Relaxed structures from a DFT study of the gas-phase oxidative addition Pt(CH3)2(CO) + Si2H6 → Pt(SiH3)2(CH3)2(CO)

They can include metastable forms and fragments. Learned potentials proposed many of the starting structures.

A free molecule (3 C, 12 H, 1 O, 1 Pt and 2 Si atoms, singlet), relaxed in ωB97X-D3(BJ):
19
pbc="F F F"
Pt 0.456 0.176 0.164
C -1.134 -0.544 1.291
H -2.085 -0.617 0.74
H -1.288 0.091 2.176
H -0.88 -1.556 1.648
C 1.389 0.472 2.041
H 1.163 -0.37 2.712
H 0.945 1.38 2.482
H 2.48 0.611 1.999
C 2.018 0.877 -0.778
O 2.922 1.29 -1.324
Si -0.075 -1.404 -1.522
H 1.158 -2.229 -1.365
H -1.261 -2.224 -1.181
H -0.163 -1.029 -2.961
Si -1.14 1.051 -1.344
H -1.687 2.093 -0.433
H -2.279 0.216 -1.814
H -0.539 1.715 -2.53

The reactants' complex (3 C, 12 H, 1 O, 1 Pt and 2 Si atoms, singlet), relaxed in ωB97X-D3(BJ):
19
pbc="F F F"
Pt 0.241 0.857 0.38
C -1.36 0.003 1.389
H -1.624 0.677 2.223
H -1.099 -0.975 1.819
H -2.264 -0.124 0.772
C 1.401 -0.041 1.858
H 0.947 0.142 2.843
H 1.396 -1.129 1.681
H 2.448 0.297 1.886
C 1.831 1.655 -0.407
O 2.781 2.101 -0.839
Si -0.084 -1.566 -1.699
H -0.552 -2.343 -0.527
H -0.483 -2.288 -2.942
H 1.397 -1.465 -1.684
Si -1.019 0.564 -1.685
H -0.593 1.349 -2.875
H -2.502 0.519 -1.656
H -0.862 1.767 -0.538
